Relaxed crystal structures

LaIr3B2 (P6/mmm), no spin, relaxed in r2SCAN:
{"group": "P6/mmm", "cell": {"a": 5.567, "c": 3.104}, "sites": [["La", "1a", 0, 0, 0], ["Ir", "3g", 0.5, 0, 0.5], ["B", "2c", "1/3", "2/3", 0]]}

Ta2OsIr (I4/mmm), relaxed in r2SCAN:
{"group": "I4/mmm", "cell": {"a": 4.175, "c": 7.327}, "sites": [["Ta", "4d", 0, 0.5, 0.25], ["Os", "2a", 0, 0, 0], ["Ir", "2b", 0, 0, 0.5]]}

Hf4OsIr3 (Im-3m), relaxed in r2SCAN:
{"group": "Im-3m", "cell": {"a": 6.521}, "sites": [["Hf", "8c", 0.25, 0.25, 0.25], ["Os", "2a", 0, 0, 0], ["Ir", "6b", 0, 0.5, 0.5]]}

Hf2OsIr (Fm-3m), no spin, relaxed in r2SCAN:
{"group": "Fm-3m", "cell": {"a": 6.508}, "sites": [["Hf", "8c", 0.25, 0.25, 0.25], ["Os", "4a", 0, 0, 0], ["Ir", "4b", 0.5, 0.5, 0.5]]}

Hf4Os3Ir (Im-3m), relaxed in r2SCAN:
{"group": "Im-3m", "cell": {"a": 6.497}, "sites": [["Hf", "8c", 0.25, 0.25, 0.25], ["Ir", "2a", 0, 0, 0], ["Os", "6b", 0, 0.5, 0.5]]}

Ti3Os2Ir (P-3m1), relaxed in r2SCAN:
{"group": "P-3m1", "cell": {"a": 4.357, "c": 5.341}, "sites": [["Ir", "1a", 0, 0, 0], ["Os", "2d", "1/3", "2/3", 0.332], ["Ti", "1b", 0, 0, 0.5], ["Ti", "2d", "1/3", "2/3", 0.8288]]}

Ti2OsIr (Fm-3m), no spin, relaxed in r2SCAN:
{"group": "Fm-3m", "cell": {"a": 6.172}, "sites": [["Ti", "8c", 0.25, 0.25, 0.25], ["Os", "4a", 0, 0, 0], ["Ir", "4b", 0.5, 0.5, 0.5]]}

Hf3Os2Ir (P-3m1), relaxed in r2SCAN:
{"group": "P-3m1", "cell": {"a": 4.597, "c": 5.632}, "sites": [["Ir", "1a", 0, 0, 0], ["Os", "2d", "1/3", "2/3", 0.3329], ["Hf", "1b", 0, 0, 0.5], ["Hf", "2d", "1/3", "2/3", 0.831]]}

Ti2OsIr (P4/mmm), relaxed in r2SCAN:
{"group": "P4/mmm", "cell": {"a": 4.301, "c": 3.183}, "sites": [["Os", "1a", 0, 0, 0], ["Ir", "1c", 0.5, 0.5, 0], ["Ti", "2e", 0, 0.5, 0.5]]}
